Relaxed crystal structures

PbCdBr4 (I41/a), relaxed in optB86b-vdW:
{"group": "I4_1/a", "origin": 2, "cell": {"a": 7.057, "c": 15.203}, "sites": [["Cd", "4a", 0, 0.25, 0.125], ["Pb", "4b", 0, 0.25, 0.625], ["Br", "16f", 0.1804, 0.9839, 0.2134]]}

PbCdI4 (P21/c), relaxed in r2SCAN+rVV10:
{"group": "P2_1/c", "cell": {"a": 8.568, "b": 7.513, "c": 15.579, "beta": 92.28}, "sites": [["Cd", "4e", 0.6811, 0.3116, 0.9017], ["Pb", "4e", 0.1441, 0.9885, 0.3711], ["I", "4e", 0.6678, 0.1557, 0.0636], ["I", "4e", 0.8, 0.6604, 0.9392], ["I", "4e", 0.939, 0.1442, 0.8238], ["I", "4e", 0.4215, 0.3038, 0.7919]]}

PbCdBr4 (P212121), relaxed in r2SCAN+rVV10:
{"group": "P2_12_12_1", "cell": {"a": 10.666, "b": 10.461, "c": 6.867}, "sites": [["Pb", "4a", 0.1292, 0.2008, 0.7149], ["Cd", "4a", 0.0366, 0.4863, 0.2482], ["Br", "4a", 0.0514, 0.4887, 0.6262], ["Br", "4a", 0.1621, 0.2919, 0.1133], ["Br", "4a", 0.8145, 0.4834, 0.0869], ["Br", "4a", 0.1249, 0.6936, 0.075]]}

PbCdI4 (Pnma), relaxed in r2SCAN+rVV10:
{"group": "Pnma", "cell": {"a": 14.638, "b": 9.399, "c": 7.361}, "sites": [["Pb", "4a", 0, 0, 0], ["Cd", "4c", 0.081, 0.25, 0.4112], ["I", "4c", 0.1112, 0.25, 0.7921], ["I", "4c", 0.4043, 0.25, 0.258], ["I", "8d", 0.159, 0.9955, 0.2968]]}
